Relaxed structures from a DFT study of one NH3 molecule in porous organosilicate glass (SiCOH) with two methyl groups to three Si (modelled as Si27C18O45H54)

They can include metastable forms, forms that only their symmetry keeps from distorting, and reference structures, such as a clean host or a free molecule. Many lattices were held, and may come from another functional. Learned potentials proposed many of the starting structures, and made any amorphous part.

A cell of the film with one added NH3 (18 C, 57 H, 1 N, 45 O and 27 Si atoms), relaxed in r2SCAN+rVV10:
148
Lattice="13.2797 -0.2623 0.3669 -0.2554 13.3476 0.0317 0.3638 0.0324 12.6453" pbc="T T T"
Si 6.653 3.311 0.295
O 10.139 1.607 0.399
O 3.366 0.499 0.532
O 8.243 3.423 0.554
O 4.188 6.538 0.599
O 5.019 9.023 0.639
Si 3.707 8.075 0.695
O 6.698 11.022 0.69
Si 11.993 4.677 0.962
Si 12.068 12.358 1.01
O 11.659 8.35 1.139
Si 7.433 12.398 1.071
Si 9.535 2.796 1.3
H 1.356 2.529 1.404
O 10.653 3.932 1.508
O 6.592 0.118 1.565
O 5.942 2.664 1.598
H 0.677 5.945 1.649
H 12.524 1.326 1.71
O 11.982 10.909 1.724
H 2.887 3.294 1.831
O 0.54 9.381 2.034
Si 3.04 0.879 2.076
C 2.186 2.501 2.115
O 2.908 8.261 2.074
C 12.357 0.367 2.21
Si 12.243 9.403 2.215
O 8.522 12.114 2.231
C 13.021 5.242 2.379
Si 5.963 1.304 2.471
H 11.393 0.427 2.726
O 9.123 2.211 2.743
H -0.004 4.681 2.687
O 1.933 13.041 2.813
H 13.145 0.209 2.949
O 4.457 0.944 2.898
H 12.486 6.01 2.949
Si 1.84 9.098 2.963
H 1.797 2.73 3.113
O 2.528 10.515 3.368
O 11.483 9.157 3.622
O 6.835 1.5 3.818
Si 8.551 11.989 3.859
Si 2.039 11.93 4.001
Si 8.442 1.636 4.1
H 6.873 10.211 4.1
H 6.119 11.805 4.11
H 1.044 7.126 4.18
O 9.834 11.11 4.273
O 9.02 0.149 4.418
C 1.393 8.125 4.461
C 6.984 11.237 4.469
O 0.531 11.726 4.565
H 11.303 4.657 4.771
Si 10.658 9.834 4.847
H 11.645 -0.001 4.858
H 8.848 8.176 4.858
H 0.597 8.629 5.021
H 4.223 12.455 4.999
H 2.256 8.007 5.124
H 8.419 3.767 5.298
C 3.187 12.448 5.342
C 8.771 2.753 5.513
H 12.375 5.58 5.583
C 9.553 8.57 5.596
H 6.94 11.216 5.562
H 3.209 0.109 5.663
H 9.845 2.793 5.72
N 11.779 4.757 5.667
C 12.071 -0.082 5.858
H 12.741 0.771 6.012
H 10.144 7.729 5.974
O 11.688 10.391 5.978
Si 12.699 11.665 6.099
H 3.104 11.762 6.192
H 8.263 2.398 6.415
H 11.06 4.988 6.35
H 8.983 8.984 6.433
H 11.252 0.003 6.577
O 0.158 11.855 7.185
H 1.814 1.342 7.369
H 11.704 2.839 7.801
H 10.204 1.915 7.942
H 3.008 3.868 8.034
H 2.925 0.177 8.117
C 1.966 0.688 8.235
H 6.229 0.804 8.29
C 10.978 2.435 8.514
H 4.46 4.762 8.496
Si 0.318 12.847 8.465
H 7.052 2.341 8.615
H 0.332 4.694 8.612
C 3.442 4.509 8.809
H 2.861 5.436 8.84
H 1.175 8.999 8.899
O 12.447 0.036 8.965
C 6.791 1.367 9.042
H 10.495 3.272 9.031
H 2.037 1.313 9.13
H 2.386 7.725 9.14
H 2.869 9.428 9.15
H 7.724 0.833 9.254
C 2.08 8.729 9.453
Si 11.715 1.265 9.724
O 0.56 11.917 9.776
H 0.596 5.84 9.946
H 6.246 5.956 9.894
C 13.325 4.683 10.006
H 12.261 4.94 10.008
H 11.497 7.655 10.112
H 4.981 7.172 10.153
H 5.32 9.8 10.23
O 4.411 2.338 10.325
H 6.362 11.233 10.331
Si 3.445 3.636 10.436
O 10.496 0.649 10.617
Si 5.828 1.586 10.59
C 5.784 6.61 10.641
H 7.039 9.626 10.627
O 12.809 1.966 10.707
O 1.945 3.149 10.829
Si 0.365 3.544 10.8
C 6.155 10.253 10.773
H 11.598 9.261 10.855
H 6.545 7.322 10.971
C 11.324 8.216 11.036
O 2.765 12.477 11.083
O 5.461 0.131 11.224
Si 1.27 11.864 11.223
H 10.253 8.186 11.259
Si 1.786 8.822 11.269
O 6.735 2.437 11.636
O 4.006 4.59 11.626
O 0.619 7.789 11.729
O 1.316 10.32 11.692
Si 5.172 5.629 12.077
O 3.154 8.449 12.05
Si 3.978 12.835 12.094
Si 10.31 0.288 12.177
O 0.477 12.708 12.341
Si 12.297 7.525 12.433
O 8.561 13.042 12.427
Si 5.765 10.457 12.562
O 13.192 3.667 12.679
O 6.424 4.819 12.719
O 11.882 5.976 12.701
O 11.143 12.541 12.667
O 4.504 11.469 12.777

A cell of the film with one added NH3 (18 C, 57 H, 1 N, 45 O and 27 Si atoms), relaxed in r2SCAN+rVV10:
148
Lattice="12.8993 0.5674 -0.1927 0.5635 13.8189 0.6323 -0.2116 0.6282 13.1266" pbc="T T T"
H 8.176 2.711 -0.002
O 0.825 2.914 0.457
H 3.874 0.501 0.622
O 10.171 6.701 0.561
C 7.643 2.112 0.743
O 1.123 12.302 0.828
H 6.636 2.523 0.865
Si 8.185 14.167 0.868
O 7.059 10.728 1.042
H 3.014 9.994 1.084
O 9.656 13.496 1.078
O 1.966 6.056 1.222
O 11.016 11.323 1.643
O 0.812 0.626 1.738
H 8.172 2.226 1.694
O 7.11 13.303 1.736
Si 0.508 2.2 1.863
H 4.35 11.939 1.911
O 12.414 6.67 1.958
O 11.858 3.049 2.076
Si 10.788 6.635 2.067
Si 10.668 12.834 2.144
Si 6.769 11.782 2.235
O 12.031 13.689 2.201
H 0.949 8.828 2.251
Si 0.747 12.947 2.273
Si 1.067 6.414 2.527
O 10.379 5.185 2.708
H 10.514 8.969 2.787
C 5.011 11.699 2.751
O 1.458 2.826 3.023
C 1.29 8.159 3.049
H 9.038 8.036 3.065
C 10.131 7.996 3.108
H 4.76 10.694 3.105
Si 11.182 3.914 3.282
H 2.34 8.377 3.266
O 7.767 11.398 3.466
H 2.449 11.64 3.472
H 0.845 10.908 3.599
C 1.386 11.859 3.605
H 4.814 12.411 3.56
O 10.011 12.797 3.617
H 7.234 2.797 3.689
O 1.518 5.403 3.725
H 0.704 8.376 3.948
H 5.637 2.135 4.081
O 10.161 2.981 4.106
Si 1.12 3.912 4.195
H 10.421 7.843 4.154
O 12.405 4.398 4.257
C 6.609 2.415 4.501
Si 8.739 12.219 4.478
H 12.591 1.199 4.617
H 1.252 12.316 4.589
H 11.881 13.841 4.858
H 2.36 0.548 5.083
O 7.878 13.472 5.054
H 6.443 3.237 5.206
Si 7.404 0.986 5.346
Si 10.385 1.965 5.373
H 9.909 10.282 5.417
O 1.92 3.553 5.535
C 12.243 14.534 5.62
O 8.971 1.254 5.675
H 3.885 1.08 5.817
C 9.367 11.141 5.823
C 2.827 0.88 6.017
H 8.549 10.77 6.447
H 10.052 11.704 6.466
H 12.521 13.967 6.514
Si 1.992 2.381 6.675
O 10.776 2.855 6.67
O 6.672 0.686 6.766
H 12.263 5.535 6.833
O 0.475 2.018 7.126
H 3.339 13.876 7.37
Si 12.042 3.231 7.61
C 12.181 5.054 7.813
O 2.772 3.021 7.943
H 8.041 3.306 7.912
Si 6.599 1.337 8.253
H 11.299 5.463 8.316
O 5.207 2.16 8.373
H 11.998 12.397 8.464
H 8.97 1.968 8.585
C 8 2.473 8.621
H 0.161 4.751 8.6
O 11.789 2.474 9.032
Si 3.846 2.658 9.1
H 10.357 12.38 9.145
C 11.386 12.712 9.316
H 11.394 13.807 9.349
H 4.487 4.984 9.505
H 7.868 2.888 9.626
O 7.147 13.91 9.932
O 3.251 1.429 9.992
C 4.152 4.15 10.129
H 9.465 5.883 10.225
Si 11.993 2.648 10.626
H 3.237 4.461 10.644
O 12.287 10.388 10.736
H 4.923 3.968 10.885
O 12.839 4.03 10.855
H 8.455 7.156 10.925
Si 12.052 12.006 10.869
H 3.609 7.256 11.101
H 9.746 3.482 11.168
C 9.103 6.31 11.166
H 7.181 9.133 11.16
H 9.844 1.719 11.329
O -0.007 0.871 11.398
C 10.38 2.658 11.508
O 11.321 8.049 11.51
O 0.583 12.103 11.466
Si 6.919 13.518 11.472
H 8.493 5.556 11.673
O 7.575 12.07 11.73
O 5.342 13.442 11.832
Si 12.3 9.269 11.911
O 1.167 5.577 12.009
Si 4.022 14.382 11.983
H 5.743 9.483 12.142
O 11.01 12.234 12.121
O 2.793 13.329 12.14
Si 10.499 6.838 12.234
C 3.552 7.121 12.186
C 6.829 9.349 12.173
Si 0.088 4.425 12.335
O 0.905 8.184 12.352
Si 1.203 13.267 12.396
O 7.607 14.658 12.412
O 11.54 5.614 12.499
H 4.162 6.254 12.454
H 10.521 2.758 12.591
H 4.452 2.333 12.726
Si 1.827 6.885 12.737
H 3.964 8.011 12.671
H 2.413 10.031 12.748
C 3.575 1.682 12.808
H 7.047 8.485 12.809
Si 7.615 10.866 12.828
H 2.689 2.323 12.87
H 3.548 11.19 12.882
O 9.184 10.598 13.176
O 11.745 9.992 13.273
N 3.203 10.334 13.319
Si 10.662 11.208 13.338

A cell of the film with one added NH3 (18 C, 57 H, 1 N, 45 O and 27 Si atoms), relaxed in r2SCAN+rVV10:
148
Lattice="12.8993 0.5674 -0.1927 0.5635 13.8189 0.6323 -0.2116 0.6282 13.1266" pbc="T T T"
Si 7.611 0.379 0.179
O 0.842 2.919 0.477
H 3.843 0.409 0.622
O 10.185 6.667 0.593
C 7.638 2.141 0.682
H 6.643 2.599 0.709
O 1.118 12.276 0.827
O 7.023 10.734 1.012
O 9.64 13.518 1.043
O 2.014 6.075 1.258
N 4.478 3.909 1.562
O 0.809 0.609 1.729
H 8.092 2.241 1.673
H 3.69 4.544 1.696
O 10.968 11.337 1.672
O 7.084 13.328 1.658
H 4.115 2.978 1.764
H 4.308 11.84 1.82
Si 0.517 2.183 1.87
O 12.443 6.632 1.962
O 11.873 3.041 2.097
Si 10.816 6.615 2.091
Si 10.637 12.867 2.13
Si 6.733 11.821 2.182
O 12.015 13.698 2.178
H 5.143 4.12 2.305
H 0.96 8.817 2.306
Si 0.732 12.932 2.264
Si 1.084 6.4 2.557
C 4.97 11.731 2.686
O 10.406 5.176 2.755
H 10.569 8.957 2.796
O 1.481 2.794 3.03
H 9.091 8.035 3.097
C 10.184 7.989 3.129
C 1.27 8.138 3.108
H 4.759 10.765 3.154
Si 11.209 3.899 3.314
H 2.306 8.366 3.375
O 7.72 11.467 3.432
H 4.732 12.518 3.409
H 2.4 11.584 3.455
H 7.255 2.842 3.647
H 0.773 10.919 3.634
C 1.351 11.848 3.609
O 9.962 12.872 3.597
O 1.556 5.37 3.732
H 0.645 8.338 3.984
H 5.64 2.28 4.123
O 10.19 2.972 4.143
Si 1.156 3.88 4.207
H 10.484 7.841 4.173
O 12.443 4.374 4.28
Si 8.681 12.297 4.448
C 6.645 2.514 4.493
H 12.581 1.143 4.639
H 1.256 12.33 4.585
H 11.857 13.809 4.854
O 7.816 13.556 5.011
H 2.428 0.523 5.099
H 6.557 3.355 5.188
Si 7.383 1.048 5.329
Si 10.389 1.932 5.395
H 9.803 10.349 5.429
O 1.972 3.522 5.537
C 12.225 14.484 5.629
O 8.956 1.251 5.677
C 9.294 11.237 5.814
H 3.94 1.058 5.858
C 2.88 0.856 6.04
H 10.006 11.798 6.43
H 8.474 10.913 6.462
H 12.492 13.899 6.515
O 6.621 0.767 6.736
Si 2.023 2.351 6.682
O 10.791 2.791 6.71
H 12.263 5.489 6.807
O 0.495 1.979 7.087
H 3.382 13.851 7.391
Si 12.081 3.189 7.61
C 12.211 5.014 7.791
H 8.022 3.342 7.94
O 2.762 3 7.969
Si 6.586 1.359 8.251
H 11.341 5.422 8.317
O 5.195 2.166 8.445
H 11.918 12.378 8.484
H 8.959 1.982 8.559
C 7.991 2.487 8.624
H 0.205 4.722 8.553
O 11.88 2.447 9.046
Si 3.811 2.635 9.151
H 10.288 12.33 9.189
C 11.312 12.686 9.341
H 11.297 13.781 9.367
H 7.874 2.872 9.643
H 4.434 4.954 9.6
O 7.17 13.891 9.882
O 3.207 1.382 10.002
C 4.077 4.115 10.206
H 9.476 5.883 10.243
Si 12.072 2.646 10.639
H 3.145 4.423 10.692
O 12.267 10.393 10.777
Si 12.015 12.009 10.892
H 4.818 3.931 10.991
H 8.443 7.121 10.97
O -0.005 3.477 11.055
H 9.807 3.456 11.148
H 3.599 7.331 11.12
H 7.319 9.136 11.146
C 9.112 6.286 11.193
H 9.926 1.696 11.329
O 0.091 0.895 11.434
Si 6.938 13.526 11.43
C 10.448 2.644 11.504
O 11.306 8.058 11.544
O 0.538 12.137 11.452
H 8.522 5.51 11.691
O 7.619 12.095 11.721
O 5.366 13.428 11.789
H 5.78 9.565 11.899
O 1.202 5.591 12.05
Si 12.282 9.279 11.955
Si 4.016 14.315 11.979
C 6.84 9.386 12.098
O 2.813 13.233 12.143
C 3.548 7.205 12.206
O 10.988 12.236 12.155
Si 0.121 4.433 12.35
Si 10.507 6.826 12.255
O 7.615 14.689 12.35
O 0.88 8.19 12.413
Si 1.222 13.247 12.399
O 11.566 5.613 12.498
H 4.184 6.361 12.491
H 10.573 2.756 12.587
H 3.948 8.11 12.674
C 3.546 1.602 12.815
H 4.402 2.281 12.756
Si 1.834 6.916 12.766
H 6.929 8.525 12.767
Si 7.613 10.886 12.811
H 2.644 2.222 12.869
H 8.047 3.339 13.109
O 9.164 10.588 13.2
O 11.721 9.996 13.317
Si 10.637 11.212 13.371

A cell of the film with one added NH3 (18 C, 57 H, 1 N, 45 O and 27 Si atoms), relaxed in r2SCAN+rVV10:
148
Lattice="12.8993 0.5674 -0.1927 0.5635 13.8189 0.6323 -0.2116 0.6282 13.1266" pbc="T T T"
Si 7.519 0.394 0.13
H 8.171 2.746 0.065
O 0.875 2.911 0.442
H 3.705 0.371 0.597
C 7.508 2.142 0.692
H 6.51 2.591 0.674
O 10.282 6.724 0.672
O 1.009 12.26 0.692
O 7.295 10.743 1.014
O 9.558 13.564 0.997
O 2.092 6.036 1.276
H 4.376 11.502 1.339
O 0.727 0.563 1.607
O 10.801 11.323 1.593
O 6.982 13.325 1.574
H 7.885 2.199 1.718
Si 0.517 2.139 1.807
O 11.887 3.054 2.045
O 12.545 6.615 2.03
Si 6.684 11.796 2.088
Si 10.532 12.857 2.072
O 11.94 13.636 2.123
Si 10.92 6.632 2.166
Si 0.656 12.886 2.154
C 4.893 11.497 2.305
H 1.152 8.737 2.439
H 4.908 0.941 2.557
Si 1.204 6.318 2.609
O 10.48 5.193 2.812
H 4.729 10.521 2.773
H 10.691 8.975 2.852
H 4.464 12.281 2.939
O 1.507 2.669 2.988
N 4.127 0.681 3.159
H 3.492 1.477 3.212
C 1.447 8.029 3.221
C 10.319 8.012 3.215
H 9.226 8.055 3.216
Si 11.256 3.872 3.304
H 2.355 11.525 3.281
H 2.492 8.219 3.482
H 0.73 10.865 3.512
O 7.505 11.589 3.482
C 1.313 11.791 3.47
O 9.847 12.863 3.534
O 1.656 5.227 3.738
H 7.413 3.105 3.761
H 4.518 0.53 4.086
O 10.225 2.928 4.1
H 0.836 8.226 4.107
Si 1.221 3.741 4.189
H 10.653 7.882 4.25
O 12.51 4.272 4.28
H 5.777 2.744 4.351
H 1.253 12.272 4.449
Si 8.53 12.435 4.417
H 12.631 1.125 4.644
C 6.833 2.795 4.634
O 7.751 13.795 4.884
H 11.904 13.791 4.867
Si 7.419 1.189 5.314
Si 10.427 1.92 5.379
H 6.937 3.581 5.391
O 2.049 3.316 5.493
H 9.556 10.513 5.539
C 12.273 14.474 5.639
O 9.005 1.214 5.671
C 9.075 11.442 5.861
H 3 14.057 6.077
H 3.918 0.81 6.242
C 2.837 0.685 6.361
H 8.227 11.186 6.504
H 9.793 12.011 6.46
H 12.534 13.893 6.529
O 6.623 0.845 6.693
O 10.791 2.828 6.669
Si 2.024 2.284 6.763
H 12.266 5.529 6.769
O 0.478 2.014 7.161
Si 12.041 3.246 7.613
C 12.174 5.074 7.761
H 3.24 13.797 7.815
O 2.762 3.043 7.994
H 8.109 3.329 7.968
Si 6.587 1.403 8.223
H 11.288 5.497 8.246
O 5.226 2.261 8.42
H 11.824 12.219 8.393
H 0.148 4.786 8.55
H 8.981 1.919 8.565
C 8.035 2.462 8.634
O 11.771 2.535 9.053
Si 3.834 2.663 9.152
H 10.226 12.151 9.165
H 11.182 13.646 9.224
C 11.24 12.552 9.257
H 7.928 2.83 9.661
H 4.409 4.98 9.673
O 7.1 13.916 9.831
O 3.269 1.367 9.964
C 4.083 4.112 10.255
H 9.475 5.99 10.317
Si 12.05 2.703 10.636
H 3.157 4.381 10.773
O 12.36 10.395 10.785
Si 12.028 12.001 10.817
O -0.025 3.538 11.032
H 4.852 3.908 11.009
H 8.481 7.233 11.091
H 3.623 7.356 11.124
H 7.13 9.195 11.053
H 9.807 3.484 11.248
C 9.138 6.381 11.283
O 0.518 12.23 11.273
O 0.121 0.958 11.356
H 9.946 1.723 11.402
Si 6.912 13.541 11.383
C 10.467 2.673 11.572
O 11.388 8.083 11.592
O 6.985 0.919 11.66
O 7.661 12.143 11.668
H 8.545 5.605 11.778
O 5.351 13.374 11.777
H 5.696 9.739 11.928
Si 4.013 14.291 11.947
Si 12.37 9.305 11.986
C 6.752 9.472 12.042
O 1.229 5.612 12.052
O 11.043 12.257 12.107
O 2.788 13.231 12.081
C 3.597 7.193 12.206
Si 0.139 4.459 12.347
Si 10.565 6.88 12.323
Si 1.191 13.281 12.294
H 4.241 6.34 12.438
O 11.598 5.64 12.543
O 0.962 8.21 12.463
H 10.625 2.773 12.652
H 4.016 8.078 12.693
H 6.819 8.598 12.696
Si 7.687 10.896 12.718
C 3.512 1.569 12.79
H 2.644 2.237 12.784
H 4.412 2.192 12.789
Si 1.888 6.91 12.795
O 9.246 10.491 12.944
O 11.801 10.05 13.329
Si 10.652 11.205 13.288

A cell of the film with one added NH3 (18 C, 57 H, 1 N, 45 O and 27 Si atoms), relaxed in r2SCAN+rVV10:
148
Lattice="12.8993 0.5674 -0.1927 0.5635 13.8189 0.6323 -0.2116 0.6282 13.1266" pbc="T T T"
O 0.843 2.941 0.487
O 10.172 6.682 0.546
H 3.897 0.429 0.607
C 7.578 2.117 0.612
H 6.56 2.505 0.711
O 1.115 12.308 0.824
Si 8.169 14.155 0.801
O 7.039 10.727 1.012
O 9.641 13.521 1.09
O 1.979 6.098 1.239
H 8.094 2.279 1.564
O 10.992 11.334 1.627
O 0.803 0.631 1.731
O 7.074 13.311 1.663
H 4.315 11.823 1.82
Si 0.511 2.204 1.878
O 12.416 6.65 1.943
O 11.859 3.056 2.085
Si 10.789 6.626 2.051
Si 10.656 12.842 2.142
Si 6.735 11.8 2.186
O 12.022 13.69 2.198
H 0.941 8.837 2.285
Si 0.74 12.949 2.269
Si 1.057 6.418 2.54
O 10.376 5.186 2.715
C 4.974 11.699 2.686
H 10.534 8.965 2.766
H 9.049 8.045 3.042
O 1.455 2.811 3.054
C 10.142 7.996 3.088
C 1.241 8.158 3.09
H 4.759 10.725 3.137
Si 11.181 3.917 3.292
H 2.275 8.382 3.368
O 7.726 11.45 3.433
H 4.734 12.475 3.421
H 2.429 11.616 3.453
H 0.812 10.929 3.625
C 1.377 11.866 3.606
O 10.008 12.788 3.621
H 7.314 2.855 3.67
O 1.516 5.396 3.727
H 0.607 8.361 3.96
H 5.69 2.319 4.137
O 10.164 2.981 4.118
H 10.428 7.84 4.134
Si 1.117 3.911 4.212
O 12.401 4.403 4.27
C 6.699 2.523 4.511
Si 8.691 12.272 4.451
H 12.619 1.221 4.63
H 1.274 12.342 4.585
H 11.917 13.86 4.854
O 7.855 13.564 4.975
H 2.343 0.554 5.111
H 6.631 3.357 5.218
Si 7.421 1.038 5.32
Si 10.402 1.964 5.383
H 9.768 10.327 5.5
O 1.914 3.567 5.559
C 12.273 14.548 5.625
O 8.996 1.231 5.677
H 3.876 1.09 5.822
C 9.223 11.208 5.851
C 2.821 0.893 6.037
H 8.348 10.873 6.418
H 9.874 11.771 6.529
H 12.549 13.973 6.514
O 6.662 0.717 6.721
Si 1.996 2.397 6.701
O 10.783 2.855 6.682
H 12.297 5.549 6.834
O 0.483 2.042 7.167
H 3.342 13.893 7.396
Si 12.039 3.253 7.63
C 12.167 5.079 7.814
O 2.798 3.034 7.958
H 8.051 3.278 7.955
Si 6.602 1.299 8.237
H 11.26 5.493 8.267
O 5.205 2.1 8.411
H 9.075 9.87 8.549
H 12.022 12.415 8.461
H 8.97 1.914 8.593
C 8.003 2.424 8.639
H 0.116 4.785 8.642
O 11.774 2.512 9.057
Si 3.846 2.623 9.125
H 10.372 12.449 9.115
C 11.408 12.745 9.305
H 11.456 13.839 9.349
H 4.53 4.932 9.563
N 9.024 9.781 9.562
H 7.871 2.81 9.656
H 9.982 9.647 9.885
H 8.712 10.686 9.916
O 7.176 13.825 9.863
O 3.209 1.397 9.992
C 4.185 4.094 10.177
H 9.519 5.768 10.246
Si 12.033 2.653 10.647
H 3.282 4.413 10.709
O 12.251 10.387 10.723
H 8.584 7.179 10.75
H 4.963 3.884 10.92
Si 12.035 12.009 10.863
O -0.005 3.459 11.07
C 9.132 6.306 11.118
H 3.61 7.337 11.124
H 9.797 3.477 11.246
H 7.302 8.98 11.266
O 0.045 0.86 11.362
H 9.903 1.711 11.374
Si 6.929 13.453 11.409
O 11.32 8.058 11.505
O 0.566 12.083 11.48
C 10.439 2.649 11.563
H 8.432 5.648 11.643
O 7.551 11.986 11.669
O 5.356 13.423 11.77
Si 12.295 9.28 11.912
O 1.201 5.59 12.03
H 5.766 9.44 12.021
Si 4.018 14.326 11.966
O 10.972 12.231 12.099
O 2.807 13.259 12.14
Si 10.504 6.832 12.214
C 3.549 7.196 12.207
C 6.831 9.278 12.208
Si 0.118 4.436 12.35
O 7.652 14.578 12.34
O 0.897 8.199 12.356
Si 1.216 13.245 12.39
O 11.564 5.624 12.484
H 4.188 6.351 12.478
H 10.59 2.731 12.646
H 4.422 2.295 12.713
H 3.951 8.092 12.69
C 3.569 1.615 12.8
Si 1.826 6.917 12.752
Si 7.598 10.821 12.814
H 2.664 2.228 12.878
H 6.939 8.465 12.933
H 7.891 3.332 12.978
O 9.169 10.584 13.17
O 11.735 10.005 13.269
Si 10.641 11.212 13.328

A cell of the film with one added NH3 (18 C, 57 H, 1 N, 45 O and 27 Si atoms), relaxed in r2SCAN+rVV10:
148
Lattice="12.8993 0.5674 -0.1927 0.5635 13.8189 0.6323 -0.2116 0.6282 13.1266" pbc="T T T"
H 8.12 2.656 -0.005
O 0.808 2.875 0.413
O 10.159 6.7 0.513
H 3.915 0.452 0.59
C 7.574 2.035 0.712
H 6.566 2.441 0.83
O 1.039 12.301 0.773
Si 8.131 14.103 0.791
O 7.063 10.614 0.994
O 9.605 13.44 1.001
O 1.924 6.051 1.201
O 11.005 11.299 1.586
O 7.051 13.21 1.621
O 0.756 0.603 1.713
H 8.087 2.121 1.676
H 4.306 11.72 1.716
Si 0.47 2.181 1.825
O 11.82 3.052 2.026
Si 10.751 6.636 2.029
O 12.377 6.681 1.951
Si 6.715 11.698 2.146
Si 10.617 12.802 2.083
H 0.992 8.825 2.234
Si 0.678 12.93 2.229
O 11.962 13.684 2.16
Si 1.033 6.408 2.514
C 4.941 11.592 2.599
O 10.342 5.184 2.667
H 10.446 8.969 2.736
O 1.418 2.808 2.987
H 8.974 8.025 2.998
C 1.277 8.146 3.044
H 4.713 10.615 3.038
C 10.067 7.994 3.057
Si 11.142 3.909 3.236
H 2.321 8.34 3.309
H 4.683 12.364 3.331
O 7.675 11.372 3.425
H 2.359 11.56 3.378
C 1.314 11.826 3.549
O 9.939 12.753 3.546
H 0.734 10.898 3.569
H 7.157 2.825 3.657
O 1.485 5.382 3.7
H 0.659 8.378 3.917
H 5.564 2.161 4.059
O 10.119 2.976 4.056
H 10.343 7.848 4.107
Si 1.08 3.891 4.162
O 12.364 4.383 4.218
Si 8.656 12.211 4.413
C 6.543 2.43 4.471
H 1.232 12.297 4.532
H 12.535 1.173 4.573
H 11.818 13.827 4.8
O 7.815 13.492 4.955
H 2.302 0.505 5.061
H 6.389 3.239 5.192
Si 7.343 0.983 5.279
Si 10.331 1.953 5.321
H 9.814 10.294 5.407
O 1.876 3.524 5.503
O 8.91 1.251 5.611
C 12.181 14.514 5.568
H 3.831 1.05 5.777
C 9.268 11.162 5.789
C 2.776 0.848 5.988
H 8.442 10.803 6.411
H 9.946 11.738 6.428
H 12.448 13.94 6.461
Si 1.941 2.35 6.642
O 10.722 2.833 6.625
O 6.618 0.65 6.696
H 12.238 5.515 6.769
O 0.42 1.991 7.084
H 3.298 13.851 7.349
Si 11.99 3.217 7.562
C 12.143 5.041 7.751
O 2.717 2.982 7.917
H 7.954 3.28 7.884
Si 6.544 1.277 8.194
H 11.261 5.463 8.245
O 5.137 2.07 8.334
H 11.98 12.356 8.402
H 8.905 1.935 8.512
H 0.121 4.732 8.544
C 7.931 2.428 8.571
O 11.735 2.479 8.994
Si 3.794 2.605 9.068
H 10.344 12.333 9.092
C 11.372 12.674 9.254
H 11.372 13.769 9.279
H 4.477 4.924 9.451
H 7.806 2.814 9.589
O 7.122 13.836 9.857
O 3.18 1.397 9.977
C 4.141 4.097 10.085
H 9.514 5.837 10.187
H 3.793 10.301 10.212
Si 11.975 2.645 10.584
H 3.243 4.424 10.619
O 12.311 10.371 10.685
H 4.926 3.906 10.825
O 12.811 4.034 10.809
H 8.476 7.112 10.844
Si 12.049 11.986 10.811
C 9.129 6.278 11.112
H 3.663 7.106 11.121
H 7.334 9.069 11.083
H 9.723 3.437 11.157
N 3.56 10.281 11.204
O 0.01 0.879 11.325
H 9.856 1.676 11.317
H 2.611 9.911 11.262
O 0.569 12.109 11.403
Si 6.888 13.468 11.403
C 10.376 2.625 11.491
O 11.331 8.038 11.468
H 3.495 11.258 11.49
H 8.518 5.526 11.622
O 7.55 12.032 11.692
O 5.309 13.403 11.753
Si 12.319 9.254 11.862
H 5.806 9.427 11.907
O 1.177 5.548 11.985
Si 3.997 14.344 11.959
C 6.883 9.285 12.057
O 11.008 12.209 12.061
Si 10.504 6.832 12.194
C 3.565 7.066 12.209
O 2.774 13.288 12.153
Si 0.082 4.408 12.302
O 0.925 8.163 12.29
O 7.569 14.628 12.328
Si 1.173 13.264 12.354
O 11.547 5.615 12.485
H 10.524 2.728 12.573
H 4.164 6.226 12.575
H 3.977 7.998 12.605
H 4.451 2.3 12.679
Si 1.823 6.862 12.717
H 7.045 8.423 12.71
C 3.585 1.639 12.784
Si 7.62 10.802 12.76
H 2.694 2.269 12.87
O 9.195 10.563 13.105
O 11.764 9.979 13.222
Si 10.666 11.183 13.28
